Relaxed crystal structures

K3O(NO2) (P-421m), relaxed in r2SCAN+rVV10:
{"group": "P-42_1m", "cell": {"a": 7.092, "c": 5.148}, "sites": [["K", "2b", 0, 0, 0.5], ["K", "4e", 0.3057, 0.8057, -0.0422], ["O", "2a", 0, 0, 0], ["N", "2c", 0, 0.5, 0.574], ["O", "4e", 0.1064, 0.6064, 0.4416]]}

KCoO2 (P63/mmc), relaxed in r2SCAN+rVV10:
{"group": "P6_3/mmc", "cell": {"a": 2.946, "c": 11.535}, "sites": [["K", "2d", "1/3", "2/3", 0.75], ["Co", "2a", 0, 0, 0], ["O", "4f", "1/3", "2/3", 0.0823]]}

KMoON (P63mc), relaxed in r2SCAN+rVV10:
{"group": "P6_3mc", "cell": {"a": 2.927, "c": 12.963}, "sites": [["K", "2a", 0, 0, 0], ["Mo", "2b", "1/3", "2/3", 0.7544], ["O", "2b", "1/3", "2/3", 0.1564], ["N", "2b", "1/3", "2/3", 0.3482]]}

Rb2KO(NO2) (I4cm), relaxed in r2SCAN+rVV10:
{"group": "I4cm", "cell": {"a": 7.453, "c": 10.373}, "sites": [["K", "4a", 0, 0, 0.25], ["Rb", "8c", 0.3143, 0.8143, 0.012], ["O", "4a", 0, 0, -0.0036], ["N", "4b", 0, 0.5, 0.2843], ["O", "8c", 0.1015, 0.6015, 0.219]]}

Cs2KO(NO2) (I4cm), relaxed in r2SCAN+rVV10:
{"group": "I4cm", "cell": {"a": 7.861, "c": 10.543}, "sites": [["K", "4a", 0, 0, 0.25], ["Cs", "8c", 0.3095, 0.8095, 0.0142], ["O", "4a", 0, 0, -0.0048], ["N", "4b", 0, 0.5, 0.2883], ["O", "8c", 0.0962, 0.5962, 0.2243]]}

Rb2KO(NO2) (I4cm), relaxed in r2SCAN:
{"group": "I4cm", "cell": {"a": 7.548, "c": 10.438}, "sites": [["K", "4a", 0, 0, 0.25], ["Rb", "8c", 0.3123, 0.8123, 0.011], ["O", "4a", 0, 0, -0.0036], ["N", "4b", 0, 0.5, 0.2835], ["O", "8c", 0.1001, 0.6001, 0.2186]]}
